Relaxed surfaces of PbSbO2I (Cmcm)

Miller indices refer to the conventional cell with roughly a = 5.7 Å, b = 13.2 Å, c = 5.5 Å. A slab's termination, or an adsorbate's site, needn't be the most stable one. Unless it was free, the lattice is the bulk crystal's, which may come from another functional.

A (010) slab (4 I, 8 O, 4 Pb and 4 Sb atoms), relaxed in r2SCAN+rVV10:
20
Lattice="5.5552 0 0 0 5.7728 0 0 0 27.7662" pbc="T T F"
I 1.389 0 7.336
Pb 4.166 0 9.158
Sb 1.389 2.886 9.545
O 2.79 1.615 10.518
O 5.542 1.615 10.518
O 2.79 4.158 10.518
O 5.542 4.158 10.518
Sb 4.166 2.886 11.497
Pb 1.389 0 11.883
I 4.166 0 13.807
I 1.389 2.886 13.959
Pb 4.166 2.886 15.884
Sb 1.389 0 16.269
O 0.013 1.272 17.248
O 2.765 1.272 17.248
O 0.013 4.501 17.248
O 2.765 4.501 17.248
Sb 4.166 0 18.221
Pb 1.389 2.886 18.609
I 4.166 2.886 20.43

A (130) slab (6 I, 12 O, 6 Pb and 6 Sb atoms), relaxed in r2SCAN+rVV10:
30
Lattice="5.5552 0 0 0 10.9756 0 0 0 23.1759" pbc="T T F"
I 1.389 4.617 7.096
Sb 1.389 0.963 7.302
O 0.049 10.344 7.451
O 2.728 10.344 7.451
Pb 1.389 8.436 7.631
Pb 4.166 3.641 8.676
O 2.781 1.516 8.783
O 5.552 1.516 8.783
Sb 4.166 10.847 8.841
I 4.166 7.083 8.868
I 1.389 9.251 10.719
Pb 1.389 1.907 10.826
O 2.781 3.97 10.788
O 5.552 3.97 10.788
Sb 1.389 5.56 10.825
Pb 4.166 8.023 12.35
Sb 4.166 4.37 12.351
O 0.003 5.96 12.388
O 2.774 5.96 12.388
I 4.166 0.679 12.457
I 1.389 2.848 14.308
Sb 1.389 10.059 14.335
O 0.003 8.414 14.393
O 2.774 8.414 14.393
Pb 1.389 6.289 14.5
Pb 4.166 1.494 15.545
O 2.827 10.561 15.725
O 5.506 10.561 15.725
Sb 4.166 8.967 15.874
I 4.166 5.313 16.08

A (110) slab (6 I, 12 O, 6 Pb and 6 Sb atoms), relaxed in r2SCAN+rVV10:
30
Lattice="5.5552 0 0 0 7.3357 0 0 0 29.2541" pbc="T T F"
Pb 1.389 6.062 7.544
I 4.166 4.214 7.765
O 0.058 0.471 8.309
O 2.719 0.471 8.309
Sb 1.389 1.925 8.964
Sb 4.166 0.204 9.759
O 2.783 1.664 10.548
O 5.55 1.664 10.548
I 1.389 5.274 10.597
Pb 4.166 3.499 11.383
Pb 1.389 1.012 12.542
I 4.166 6.547 13.285
O 0 2.892 13.452
O 2.778 2.892 13.452
Sb 1.389 4.286 14.257
Sb 4.166 2.529 14.997
O 0 3.922 15.802
O 2.777 3.922 15.802
I 1.389 0.267 15.969
Pb 4.166 5.802 16.712
Pb 1.389 3.315 17.871
I 4.166 1.54 18.657
O 0.005 5.15 18.706
O 2.772 5.15 18.706
Sb 1.389 6.61 19.495
Sb 4.166 4.89 20.29
O 2.836 6.343 20.945
O 5.497 6.343 20.945
I 1.389 2.6 21.489
Pb 4.166 0.752 21.71
